Relaxed structures from a DFT study of these cases:
- the reaction OH* + HexSH → C6H13S* + H2O (HexSH = hexanethiol) on amorphous HfO2 with 6.7 OH per nm²
- the reaction HexSH → C6H13S* + H* (by S-H scission; HexSH = hexanethiol) on amorphous HfO2 with 6.7 OH per nm²
- hexanethiol adsorbed on amorphous HfO2 with 6.7 OH per nm²

They can include metastable forms and reference structures, such as a clean host or a free molecule. Learned potentials proposed many of the starting structures, and made any amorphous part.

A slab (C6H28Hf28O63S), relaxed in r2SCAN+rVV10 with the first 49 atoms held:
126
Lattice="11.0452 0 0 -0.3012 10.8186 0 0 0 35" pbc="T T F"
H 3.936 6.808 6
O 4.146 7.474 6.655
H 0.503 1.544 7.021
H 2.618 3.776 7.006
O 1.034 0.885 7.479
O 1.971 3.436 7.627
H 6.892 8.544 7.691
O 1.544 9.102 7.87
O 9.528 8.735 8.066
Hf 3.057 7.979 8.209
H 4.377 10.627 8.22
O 2.018 6.307 8.3
O 4.565 9.685 8.312
O 6.901 8.256 8.61
Hf -0.088 9.996 8.558
O 10.165 4.413 8.75
Hf 2.333 1.742 8.914
O 4.261 1.958 8.916
Hf 1.026 4.792 8.981
H 6.879 6.044 8.958
O 9.872 0.572 9.287
O 6.962 5.309 9.578
O 7.57 2.533 9.751
Hf 8.725 8.243 9.782
O 1.72 0.124 9.932
Hf 5.617 9.168 10.042
O 1.548 3.061 10.13
Hf 8.717 4.309 10.109
O 3.958 7.954 10.117
Hf 5.618 2.347 10.356
O 9.403 6.454 10.39
O 10.53 9.066 10.431
O 5.564 0.263 10.567
Hf 8.797 1.012 10.78
O 7.66 9.826 10.836
O 0.983 5.385 10.872
O 5.046 4.194 10.951
O 6.887 7.56 10.973
O 9.74 2.813 11.216
Hf 6.206 5.764 11.69
O 1.466 8.172 11.661
Hf 0.732 10.249 11.7
Hf -0.152 6.857 11.828
Hf 0.517 3.438 11.92
O 7.726 4.499 11.956
O 4.279 2.08 12.061
O 6.846 1.814 12.203
Hf 3.387 7.977 12.179
O 5.192 9.052 12.168
O 9.978 0.155 12.24
O 0.988 1.484 12.343
O 4.174 6.112 12.329
O 2.795 10.168 12.546
Hf 5.172 0.301 12.641
O 10.296 5.036 12.596
Hf 4.022 4.002 12.766
O 9.404 8.091 12.794
Hf 7.377 8.713 12.76
O 2.082 3.875 13.17
O 6.742 6.887 13.473
O 6.684 10.461 13.533
Hf 7.478 3.119 13.599
O 5.772 4.245 13.604
O 0.448 9.901 13.725
O 0.395 6.867 13.918
Hf 10.784 1.06 13.975
O 8.851 1.703 14.191
O -0.082 3.149 14.246
O 3.025 8.109 14.244
O 4.398 0.187 14.513
Hf 10.234 5.15 14.58
Hf 10.155 8.59 14.745
Hf 2.243 10.085 14.749
O 8.299 4.66 14.841
H 5.804 4.861 14.914
O 7.952 8.764 14.855
O 3.209 5.2 15.018
O 1.556 1.223 15.082
O 6.555 1.878 15.1
Hf 7.934 0.156 15.209
Hf 1.862 3.32 15.17
O 3.886 2.854 15.312
Hf 7.421 6.695 15.381
Hf 1.94 6.8 15.371
O 9.65 10.518 15.394
O 9.46 6.828 15.618
O 0.747 5.045 15.828
O 5.891 5.302 15.836
O 0.991 8.616 15.856
Hf 4.923 1.311 16.089
H 8.689 3.054 16.537
O 6.135 10.609 16.646
O 3.099 10.665 16.701
Hf 4.201 4.67 16.8
H 6.027 9.668 16.883
O 6.631 7.634 16.96
H 10.84 1.268 17.229
O 2.965 6.458 17.166
O 2.361 3.594 17.261
S 8.556 2.024 17.397
H 6.05 7.116 17.542
H 2.508 10.675 17.459
O 5.089 2.813 17.6
H 1.713 4.199 17.641
H 0.147 7.226 17.831
C 10.302 1.892 17.948
H 10.721 2.899 17.929
H 10.684 9.813 17.925
H 3.161 6.916 17.986
H 5.79 2.86 18.255
H 8.885 8.202 18.284
O 4.939 5.56 18.468
H 10.153 6.13 18.737
C 10.669 7.092 18.778
H 5.63 5.197 19.024
C 9.698 8.241 19.018
C 10.371 9.611 18.956
H 8.496 10.674 18.962
C 10.352 1.31 19.353
C 9.466 10.721 19.477
H 0.376 7.04 19.572
H 0.245 9.594 19.558
H 0.356 1.3 19.672
H 9.826 1.992 20.028
H 9.22 8.118 19.998
H 9.245 10.524 20.531

A slab (C6H28Hf28O63S), relaxed in r2SCAN+rVV10 with the first 49 atoms held:
126
Lattice="11.0452 0 0 -0.3012 10.8186 0 0 0 35" pbc="T T F"
H 3.936 6.808 6
O 4.146 7.474 6.655
H 0.503 1.544 7.021
H 2.618 3.776 7.006
O 1.034 0.885 7.479
O 1.971 3.436 7.627
H 6.892 8.544 7.691
O 1.544 9.102 7.87
O 9.528 8.735 8.066
Hf 3.057 7.979 8.209
H 4.377 10.627 8.22
O 2.018 6.307 8.3
O 4.565 9.685 8.312
O 6.901 8.256 8.61
Hf -0.088 9.996 8.558
O 10.165 4.413 8.75
Hf 2.333 1.742 8.914
O 4.261 1.958 8.916
Hf 1.026 4.792 8.981
H 6.879 6.044 8.958
O 9.872 0.572 9.287
O 6.962 5.309 9.578
O 7.57 2.533 9.751
Hf 8.725 8.243 9.782
O 1.72 0.124 9.932
Hf 5.617 9.168 10.042
O 1.548 3.061 10.13
Hf 8.717 4.309 10.109
O 3.958 7.954 10.117
Hf 5.618 2.347 10.356
O 9.403 6.454 10.39
O 10.53 9.066 10.431
O 5.564 0.263 10.567
Hf 8.797 1.012 10.78
O 7.66 9.826 10.836
O 0.983 5.385 10.872
O 5.046 4.194 10.951
O 6.887 7.56 10.973
O 9.74 2.813 11.216
Hf 6.206 5.764 11.69
O 1.466 8.172 11.661
Hf 0.732 10.249 11.7
Hf -0.152 6.857 11.828
Hf 0.517 3.438 11.92
O 7.726 4.499 11.956
O 4.279 2.08 12.061
O 6.846 1.814 12.203
Hf 3.387 7.977 12.179
O 5.192 9.052 12.168
O 9.978 0.155 12.24
O 0.987 1.483 12.343
O 4.174 6.112 12.329
O 2.795 10.168 12.547
Hf 5.174 0.302 12.641
O 10.297 5.035 12.596
Hf 4.02 4.004 12.761
O 9.404 8.091 12.794
Hf 7.377 8.712 12.76
O 2.083 3.866 13.171
O 6.741 6.886 13.473
O 6.684 10.461 13.533
Hf 7.477 3.118 13.601
O 5.767 4.238 13.606
O 0.448 9.9 13.725
O 0.395 6.866 13.916
Hf 10.785 1.06 13.975
O 8.851 1.702 14.191
O 3.025 8.108 14.243
O -0.081 3.149 14.251
O 4.396 0.194 14.513
Hf 10.234 5.15 14.58
Hf 10.156 8.588 14.745
Hf 2.244 10.088 14.747
O 8.297 4.659 14.84
H 5.8 4.86 14.917
O 7.951 8.762 14.855
O 3.206 5.19 15.015
O 1.559 1.221 15.081
O 6.556 1.875 15.105
Hf 7.936 0.154 15.209
Hf 1.863 3.323 15.175
O 3.886 2.851 15.342
Hf 7.42 6.693 15.381
Hf 1.942 6.8 15.371
O 9.65 10.516 15.393
O 9.459 6.827 15.618
O 0.747 5.048 15.828
O 5.888 5.301 15.838
O 0.99 8.612 15.856
Hf 4.928 1.302 16.099
H 8.692 3.05 16.542
O 6.141 10.601 16.649
O 3.103 10.654 16.701
Hf 4.2 4.658 16.802
H 6.038 9.659 16.885
O 6.631 7.632 16.963
H 10.849 1.255 17.21
O 2.974 6.456 17.16
O 2.351 3.601 17.268
S 8.569 2.017 17.4
H 6.051 7.114 17.544
H 2.515 10.657 17.46
O 5.086 2.801 17.612
H 1.705 4.213 17.643
H 0.112 7.191 17.813
C 10.321 1.882 17.932
H 10.741 2.888 17.906
H 10.691 9.797 17.914
H 3.171 6.913 17.981
H 5.746 2.843 18.308
H 8.882 8.202 18.312
O 4.935 5.54 18.476
H 10.139 6.121 18.772
C 10.664 7.079 18.779
H 5.63 5.182 19.03
C 9.709 8.238 19.031
C 10.388 9.603 18.95
H 8.52 10.677 18.966
C 10.385 1.306 19.34
H 0.268 9.586 19.543
C 9.493 10.721 19.474
H 0.392 1.292 19.646
H 0.395 7.035 19.55
H 9.869 1.993 20.017
H 9.25 8.126 20.021
H 9.28 10.529 20.53

A slab (C6H28Hf28O63S), relaxed in r2SCAN+rVV10 with the first 49 atoms held:
126
Lattice="11.0452 0 0 -0.3012 10.8186 0 0 0 35" pbc="T T F"
H 3.936 6.808 6
O 4.146 7.474 6.655
H 0.503 1.544 7.021
H 2.618 3.776 7.006
O 1.034 0.885 7.479
O 1.971 3.436 7.627
H 6.892 8.544 7.691
O 1.544 9.102 7.87
O 9.528 8.735 8.066
Hf 3.057 7.979 8.209
H 4.377 10.627 8.22
O 2.018 6.307 8.3
O 4.565 9.685 8.312
O 6.901 8.256 8.61
Hf -0.088 9.996 8.558
O 10.165 4.413 8.75
Hf 2.333 1.742 8.914
O 4.261 1.958 8.916
Hf 1.026 4.792 8.981
H 6.879 6.044 8.958
O 9.872 0.572 9.287
O 6.962 5.309 9.578
O 7.57 2.533 9.751
Hf 8.725 8.243 9.782
O 1.72 0.124 9.932
Hf 5.617 9.168 10.042
O 1.548 3.061 10.13
Hf 8.717 4.309 10.109
O 3.958 7.954 10.117
Hf 5.618 2.347 10.356
O 9.403 6.454 10.39
O 10.53 9.066 10.431
O 5.564 0.263 10.567
Hf 8.797 1.012 10.78
O 7.66 9.826 10.836
O 0.983 5.385 10.872
O 5.046 4.194 10.951
O 6.887 7.56 10.973
O 9.74 2.813 11.216
Hf 6.206 5.764 11.69
O 1.466 8.172 11.661
Hf 0.732 10.249 11.7
Hf -0.152 6.857 11.828
Hf 0.517 3.438 11.92
O 7.726 4.499 11.956
O 4.279 2.08 12.061
O 6.846 1.814 12.203
Hf 3.387 7.977 12.179
O 5.192 9.052 12.168
O 9.961 0.162 12.26
O 0.982 1.478 12.341
O 4.171 6.112 12.327
O 2.801 10.174 12.548
Hf 5.152 0.3 12.633
O 10.299 5.036 12.594
Hf 7.38 8.697 12.746
Hf 4.02 4.008 12.754
O 9.405 8.09 12.786
O 2.088 3.86 13.166
O 6.729 6.885 13.469
O 6.686 10.459 13.492
Hf 7.473 3.121 13.617
O 5.759 4.231 13.611
O 0.458 9.906 13.732
O 0.391 6.867 13.916
Hf 10.791 1.064 13.988
O -0.072 3.155 14.238
O 3.018 8.109 14.245
O 8.861 1.724 14.255
O 4.425 0.183 14.522
Hf 10.219 5.15 14.579
Hf 10.157 8.59 14.742
O 8.273 4.702 14.783
O 7.942 8.762 14.833
Hf 2.258 10.09 14.772
H 5.775 4.874 14.919
O 3.191 5.182 15.023
Hf 7.914 0.132 15.143
O 1.566 1.226 15.086
O 6.57 1.863 15.111
Hf 1.861 3.334 15.174
O 3.892 2.851 15.366
Hf 7.414 6.695 15.38
Hf 1.932 6.799 15.377
O 9.63 10.517 15.388
O 9.456 6.838 15.612
O 0.738 5.054 15.828
O 5.863 5.315 15.837
O 0.984 8.608 15.863
Hf 4.934 1.305 16.114
O 3.151 10.648 16.698
O 6.257 10.687 16.718
Hf 4.189 4.656 16.817
O 6.629 7.66 16.949
H 6.161 9.756 16.999
O 2.962 6.45 17.171
H 0.262 0.689 17.336
O 2.316 3.605 17.281
H 7.844 4.452 17.327
H 6.05 7.155 17.54
H 2.635 10.722 17.525
O 5.052 2.795 17.637
H 1.658 4.224 17.623
H 8.561 1.989 17.672
H 9.462 5.029 17.751
H 0.3 9.866 17.804
H 10.182 2.595 17.989
H 3.172 6.926 17.979
C 0.296 0.02 18.193
C 8.491 4.736 18.162
H 8.983 10.32 18.169
C 9.234 2.326 18.476
H 5.479 2.804 18.495
O 4.928 5.517 18.491
H 8.068 5.621 18.644
H 1.804 1.831 18.758
C 9.697 10.726 18.898
H 5.667 5.181 19
C 8.648 3.573 19.129
S 1.669 0.592 19.272
C 9.455 1.205 19.483
H 7.677 3.316 19.576
H 9.773 9.98 19.695
H 8.507 0.99 19.988
H 9.288 3.867 19.968
H 10.144 1.559 20.258

A slab (C6H28Hf28O63S), relaxed in r2SCAN+rVV10 with the first 49 atoms held:
126
Lattice="11.0452 0 0 -0.3012 10.8186 0 0 0 35" pbc="T T F"
H 3.936 6.808 6
O 4.146 7.474 6.655
H 0.503 1.544 7.021
H 2.618 3.776 7.006
O 1.034 0.885 7.479
O 1.971 3.436 7.627
H 6.892 8.544 7.691
O 1.544 9.102 7.87
O 9.528 8.735 8.066
Hf 3.057 7.979 8.209
H 4.377 10.627 8.22
O 2.018 6.307 8.3
O 4.565 9.685 8.312
O 6.901 8.256 8.61
Hf -0.088 9.996 8.558
O 10.165 4.413 8.75
Hf 2.333 1.742 8.914
O 4.261 1.958 8.916
Hf 1.026 4.792 8.981
H 6.879 6.044 8.958
O 9.872 0.572 9.287
O 6.962 5.309 9.578
O 7.57 2.533 9.751
Hf 8.725 8.243 9.782
O 1.72 0.124 9.932
Hf 5.617 9.168 10.042
O 1.548 3.061 10.13
Hf 8.717 4.309 10.109
O 3.958 7.954 10.117
Hf 5.618 2.347 10.356
O 9.403 6.454 10.39
O 10.53 9.066 10.431
O 5.564 0.263 10.567
Hf 8.797 1.012 10.78
O 7.66 9.826 10.836
O 0.983 5.385 10.872
O 5.046 4.194 10.951
O 6.887 7.56 10.973
O 9.74 2.813 11.216
Hf 6.206 5.764 11.69
O 1.466 8.172 11.661
Hf 0.732 10.249 11.7
Hf -0.152 6.857 11.828
Hf 0.517 3.438 11.92
O 7.726 4.499 11.956
O 4.279 2.08 12.061
O 6.846 1.814 12.203
Hf 3.387 7.977 12.179
O 5.192 9.052 12.168
O 9.978 0.156 12.239
O 0.989 1.484 12.341
O 4.175 6.113 12.329
O 2.793 10.168 12.547
Hf 5.175 0.301 12.642
O 10.294 5.036 12.595
Hf 4.024 4.001 12.767
O 9.405 8.093 12.798
Hf 7.379 8.711 12.761
O 2.083 3.877 13.167
O 6.744 6.888 13.475
O 6.689 10.462 13.532
Hf 7.478 3.121 13.594
O 5.774 4.251 13.603
O 0.446 9.9 13.725
O 0.396 6.866 13.918
Hf 10.784 1.061 13.972
O 8.852 1.709 14.191
O -0.078 3.15 14.239
O 3.026 8.106 14.244
O 4.405 0.172 14.515
Hf 10.234 5.148 14.58
Hf 2.243 10.083 14.748
O 8.298 4.656 14.845
Hf 10.154 8.591 14.75
H 5.805 4.867 14.912
O 7.952 8.765 14.859
O 3.208 5.198 15.017
O 1.557 1.222 15.078
O 6.547 1.877 15.087
Hf 7.933 0.164 15.206
Hf 1.861 3.321 15.166
O 3.888 2.853 15.298
Hf 7.422 6.699 15.384
Hf 1.938 6.801 15.372
O 9.646 10.524 15.388
O 9.461 6.824 15.614
O 0.748 5.044 15.83
O 5.892 5.304 15.836
O 0.996 8.615 15.855
Hf 4.917 1.311 16.084
H 8.469 3.149 16.508
O 6.144 10.625 16.654
O 3.091 10.675 16.702
Hf 4.202 4.67 16.796
H 6.04 9.686 16.9
O 6.637 7.635 16.967
H 10.87 1.692 17.058
O 2.962 6.454 17.168
O 2.372 3.577 17.256
S 8.522 2.124 17.386
H 2.483 10.71 17.445
O 5.098 2.816 17.592
H 6.063 7.116 17.553
H -0.196 10.434 17.629
H 10.569 3.308 17.734
H 1.721 4.164 17.657
C 10.304 2.253 17.806
H 10.608 8.047 17.929
H 9.033 8.82 17.931
H 3.188 6.918 17.977
H 5.816 2.862 18.228
O 4.928 5.554 18.471
C 9.959 8.706 18.511
C 10.64 10.066 18.638
H 5.595 5.172 19.043
H 9.056 0.179 19.107
H 0.565 9.945 19.139
C 10.562 1.717 19.207
C 10.109 0.272 19.407
H 0.594 1.8 19.397
H 9.2 7.053 19.688
C 9.625 8.046 19.842
H 10.059 2.367 19.929
H 8.896 8.626 20.412
H 10.13 0.042 20.476
H 10.52 7.934 20.461

A slab (C6H28Hf28O63S), relaxed in r2SCAN+rVV10 with the first 49 atoms held:
126
Lattice="11.0452 0 0 -0.3012 10.8186 0 0 0 35" pbc="T T F"
H 3.936 6.808 6
O 4.146 7.474 6.655
H 0.503 1.544 7.021
H 2.618 3.776 7.006
O 1.034 0.885 7.479
O 1.971 3.436 7.627
H 6.892 8.544 7.691
O 1.544 9.102 7.87
O 9.528 8.735 8.066
Hf 3.057 7.979 8.209
H 4.377 10.627 8.22
O 2.018 6.307 8.3
O 4.565 9.685 8.312
O 6.901 8.256 8.61
Hf -0.088 9.996 8.558
O 10.165 4.413 8.75
Hf 2.333 1.742 8.914
O 4.261 1.958 8.916
Hf 1.026 4.792 8.981
H 6.879 6.044 8.958
O 9.872 0.572 9.287
O 6.962 5.309 9.578
O 7.57 2.533 9.751
Hf 8.725 8.243 9.782
O 1.72 0.124 9.932
Hf 5.617 9.168 10.042
O 1.548 3.061 10.13
Hf 8.717 4.309 10.109
O 3.958 7.954 10.117
Hf 5.618 2.347 10.356
O 9.403 6.454 10.39
O 10.53 9.066 10.431
O 5.564 0.263 10.567
Hf 8.797 1.012 10.78
O 7.66 9.826 10.836
O 0.983 5.385 10.872
O 5.046 4.194 10.951
O 6.887 7.56 10.973
O 9.74 2.813 11.216
Hf 6.206 5.764 11.69
O 1.466 8.172 11.661
Hf 0.732 10.249 11.7
Hf -0.152 6.857 11.828
Hf 0.517 3.438 11.92
O 7.726 4.499 11.956
O 4.279 2.08 12.061
O 6.846 1.814 12.203
Hf 3.387 7.977 12.179
O 5.192 9.052 12.168
O 9.958 0.161 12.258
O 0.981 1.479 12.337
O 4.172 6.113 12.329
O 2.8 10.179 12.547
Hf 5.151 0.3 12.636
O 10.295 5.037 12.591
Hf 7.38 8.701 12.744
Hf 4.024 4.006 12.764
O 9.403 8.091 12.781
O 2.087 3.869 13.165
O 6.733 6.884 13.468
O 6.686 10.461 13.495
Hf 7.473 3.119 13.619
O 5.766 4.237 13.613
O 0.454 9.905 13.727
O 0.386 6.872 13.914
Hf 10.787 1.063 13.981
O -0.077 3.153 14.23
O 3.015 8.112 14.243
O 8.857 1.718 14.261
O 4.431 0.157 14.531
Hf 10.217 5.148 14.574
Hf 10.155 8.585 14.737
O 8.277 4.687 14.809
O 7.944 8.765 14.829
Hf 2.252 10.088 14.766
H 5.796 4.859 14.932
O 3.203 5.199 15.021
O 1.557 1.226 15.073
O 6.563 1.862 15.11
Hf 7.909 0.129 15.15
Hf 1.861 3.328 15.168
O 3.892 2.851 15.323
Hf 7.406 6.698 15.376
Hf 1.929 6.801 15.375
O 9.636 10.511 15.385
O 9.448 6.834 15.607
O 0.744 5.055 15.809
O 5.88 5.304 15.849
O 0.98 8.615 15.859
Hf 4.918 1.312 16.108
O 3.087 10.699 16.709
O 6.23 10.68 16.707
Hf 4.185 4.673 16.814
H 9.904 1.959 16.894
O 6.579 7.695 16.907
H 6.137 9.743 16.974
O 2.943 6.454 17.176
H -0.125 10.639 17.162
O 2.331 3.607 17.258
H 2.434 10.789 17.424
H 6.001 7.194 17.504
O 5.044 2.808 17.62
H 1.67 4.208 17.623
H 10.151 4.466 17.599
H 7.955 3.177 17.656
H 8.929 0.911 17.928
C 9.573 1.799 17.929
H 7.994 5.638 17.963
H 3.135 6.933 17.987
H 10.157 6.97 18.088
C 8.762 3.012 18.383
H 5.479 2.825 18.474
C 9.572 4.296 18.517
O 4.932 5.546 18.479
S 0.184 10.687 18.471
H 0.524 2.271 18.636
C 10.799 1.515 18.79
C 8.711 5.521 18.788
H 5.712 5.243 18.948
C 9.52 6.798 18.958
H 8.875 7.67 19.07
H 8.283 2.786 19.345
H 10.31 4.194 19.322
H 8.101 5.344 19.684
H 10.531 1.515 19.849
H 10.164 6.735 19.84

A slab (C6H28Hf28O63S), relaxed in r2SCAN+rVV10 with the first 49 atoms held:
126
Lattice="11.0452 0 0 -0.3012 10.8186 0 0 0 35" pbc="T T F"
H 3.936 6.808 6
O 4.146 7.474 6.655
H 0.503 1.544 7.021
H 2.618 3.776 7.006
O 1.034 0.885 7.479
O 1.971 3.436 7.627
H 6.892 8.544 7.691
O 1.544 9.102 7.87
O 9.528 8.735 8.066
Hf 3.057 7.979 8.209
H 4.377 10.627 8.22
O 2.018 6.307 8.3
O 4.565 9.685 8.312
O 6.901 8.256 8.61
Hf -0.088 9.996 8.558
O 10.165 4.413 8.75
Hf 2.333 1.742 8.914
O 4.261 1.958 8.916
Hf 1.026 4.792 8.981
H 6.879 6.044 8.958
O 9.872 0.572 9.287
O 6.962 5.309 9.578
O 7.57 2.533 9.751
Hf 8.725 8.243 9.782
O 1.72 0.124 9.932
Hf 5.617 9.168 10.042
O 1.548 3.061 10.13
Hf 8.717 4.309 10.109
O 3.958 7.954 10.117
Hf 5.618 2.347 10.356
O 9.403 6.454 10.39
O 10.53 9.066 10.431
O 5.564 0.263 10.567
Hf 8.797 1.012 10.78
O 7.66 9.826 10.836
O 0.983 5.385 10.872
O 5.046 4.194 10.951
O 6.887 7.56 10.973
O 9.74 2.813 11.216
Hf 6.206 5.764 11.69
O 1.466 8.172 11.661
Hf 0.732 10.249 11.7
Hf -0.152 6.857 11.828
Hf 0.517 3.438 11.92
O 7.726 4.499 11.956
O 4.279 2.08 12.061
O 6.846 1.814 12.203
Hf 3.387 7.977 12.179
O 5.192 9.052 12.168
O 9.957 0.162 12.261
O 0.979 1.477 12.337
O 4.171 6.113 12.327
O 2.797 10.181 12.549
Hf 5.154 0.302 12.635
O 10.301 5.037 12.597
Hf 7.377 8.698 12.747
Hf 4.024 4.007 12.765
O 9.402 8.088 12.789
O 2.088 3.868 13.164
O 6.724 6.889 13.468
O 6.688 10.46 13.497
Hf 7.476 3.124 13.614
O 5.768 4.238 13.61
O 0.452 9.9 13.729
O 0.388 6.871 13.916
Hf 10.787 1.061 13.987
O -0.072 3.151 14.23
O 3.024 8.112 14.236
O 8.859 1.725 14.264
O 4.431 0.157 14.531
Hf 10.225 5.147 14.582
Hf 10.151 8.585 14.74
O 8.272 4.715 14.771
O 7.944 8.759 14.836
Hf 2.253 10.091 14.758
H 5.795 4.863 14.93
O 3.22 5.195 15.008
O 1.569 1.223 15.066
O 6.566 1.864 15.111
Hf 7.911 0.132 15.15
Hf 1.867 3.321 15.166
O 3.903 2.852 15.315
Hf 7.421 6.688 15.377
Hf 1.946 6.782 15.358
O 9.631 10.514 15.386
O 9.463 6.834 15.625
O 0.761 5.05 15.806
O 5.885 5.302 15.849
O 1 8.608 15.855
Hf 4.924 1.315 16.103
H 9.689 3.183 16.69
O 3.097 10.688 16.709
O 6.229 10.675 16.704
Hf 4.192 4.668 16.813
O 6.664 7.632 16.973
H 6.137 9.746 16.989
O 2.349 3.591 17.249
O 2.959 6.459 17.16
H 8.078 3.391 17.345
H 2.486 10.734 17.459
O 5.05 2.798 17.622
C 9.139 3.539 17.569
H 1.675 4.16 17.64
H 6.073 7.134 17.559
H 9.316 4.614 17.67
H 9.988 9.619 17.658
H 10.086 0.956 17.783
H 1.268 8.872 17.773
H 3.079 6.899 18.007
H 8.406 1.026 18.311
H 5.347 2.783 18.533
O 4.914 5.518 18.496
H 9.919 8.076 18.523
C 9.437 1.261 18.614
C 10.155 9.136 18.622
C 9.573 2.766 18.805
H 10.616 3.001 19.05
H 5.646 5.179 19.013
S 0.897 9.291 19.007
H 8.246 9.564 19.437
H 8.98 3.084 19.671
C 9.29 9.772 19.7
C 9.783 0.459 19.863
H 10.819 0.67 20.149
H 9.156 0.804 20.693
H 9.476 9.272 20.655

A slab (C6H28Hf28O63S), relaxed in r2SCAN+rVV10 with the first 49 atoms held:
126
Lattice="11.0452 0 0 -0.3012 10.8186 0 0 0 35" pbc="T T F"
H 3.936 6.808 6
O 4.146 7.474 6.655
H 0.503 1.544 7.021
H 2.618 3.776 7.005
O 1.034 0.885 7.479
O 1.971 3.436 7.627
H 6.892 8.544 7.691
O 1.544 9.102 7.87
O 9.528 8.735 8.066
Hf 3.057 7.979 8.209
H 4.377 10.627 8.22
O 2.018 6.307 8.3
O 4.565 9.685 8.312
O 6.901 8.256 8.61
Hf -0.088 9.996 8.558
O 10.165 4.413 8.75
Hf 2.333 1.742 8.914
O 4.261 1.958 8.916
Hf 1.026 4.792 8.981
H 6.879 6.044 8.958
O 9.872 0.572 9.287
O 6.962 5.309 9.578
O 7.57 2.533 9.751
Hf 8.725 8.243 9.782
O 1.72 0.124 9.932
Hf 5.617 9.168 10.042
O 1.548 3.061 10.13
Hf 8.717 4.309 10.109
O 3.958 7.954 10.117
Hf 5.618 2.347 10.356
O 9.403 6.454 10.39
O 10.53 9.066 10.431
O 5.564 0.263 10.567
Hf 8.797 1.012 10.78
O 7.66 9.826 10.836
O 0.983 5.385 10.872
O 5.046 4.194 10.951
O 6.887 7.56 10.973
O 9.74 2.813 11.216
Hf 6.206 5.764 11.69
O 1.466 8.172 11.661
Hf 0.732 10.249 11.7
Hf -0.152 6.857 11.828
Hf 0.517 3.438 11.92
O 7.726 4.499 11.956
O 4.279 2.08 12.061
O 6.846 1.814 12.203
Hf 3.387 7.977 12.179
O 5.192 9.052 12.168
O 9.962 0.167 12.242
O 0.984 1.484 12.341
O 4.174 6.117 12.336
O 2.787 10.161 12.537
O 10.29 5.044 12.585
Hf 5.208 0.301 12.652
Hf 4.024 3.984 12.774
O 9.397 8.103 12.823
Hf 7.368 8.729 12.781
O 2.077 3.91 13.167
O 6.77 6.878 13.454
Hf 7.469 3.105 13.612
O 5.781 4.29 13.596
O 6.68 10.443 13.593
O 0.447 9.898 13.72
O 0.41 6.853 13.912
Hf 10.752 1.062 13.966
O 10.954 3.16 14.199
O 8.838 1.729 14.281
O 3.013 8.127 14.258
O 4.356 0.217 14.486
Hf 10.257 5.136 14.567
Hf 10.151 8.59 14.75
Hf 2.233 10.094 14.733
O 8.286 4.728 14.778
H 5.75 4.984 14.802
O 6.497 1.897 15.049
O 3.208 5.266 15.012
O 7.909 8.685 14.952
O 1.516 1.248 15.074
Hf 1.837 3.316 15.144
O 3.874 2.928 15.172
Hf 7.926 0.193 15.344
Hf 7.498 6.626 15.316
O 9.626 10.49 15.308
Hf 1.915 6.825 15.379
O 9.511 6.806 15.625
O 5.84 5.436 15.745
O 0.761 5.03 15.831
O 0.975 8.62 15.866
Hf 4.852 1.376 16.038
O 5.889 10.596 16.557
Hf 4.197 4.727 16.718
O 2.992 10.786 16.691
H 10.785 0.872 17.211
O 2.444 3.555 17.223
O 2.98 6.466 17.189
H 2.598 0.147 17.332
O 6.968 7.072 17.366
O 5.161 2.919 17.511
H 6.124 10.336 17.454
H 10.31 9.22 17.564
H 1.764 4.051 17.697
S 8.448 0.959 17.788
H 6.072 2.954 17.832
H 10.483 6.726 17.831
H 6.213 6.497 17.873
H 3.187 6.975 17.976
H 7.446 7.666 17.952
C 10.242 0.979 18.153
O 5.183 5.66 18.358
H 10.486 1.956 18.579
C 10.077 9.281 18.632
H 9 9.102 18.735
C 10.446 6.79 18.922
H 5.552 5.077 19.026
H 0.885 8.331 19.138
C 10.381 10.696 19.116
H -0.091 4.696 19.189
H 1.298 5.795 19.231
H 9.395 6.628 19.197
H 0.422 10.796 19.258
C -0.183 8.192 19.354
C 0.25 5.68 19.525
H 10.227 0.037 20.099
H 10.75 8.299 20.44
H 0.213 5.688 20.617
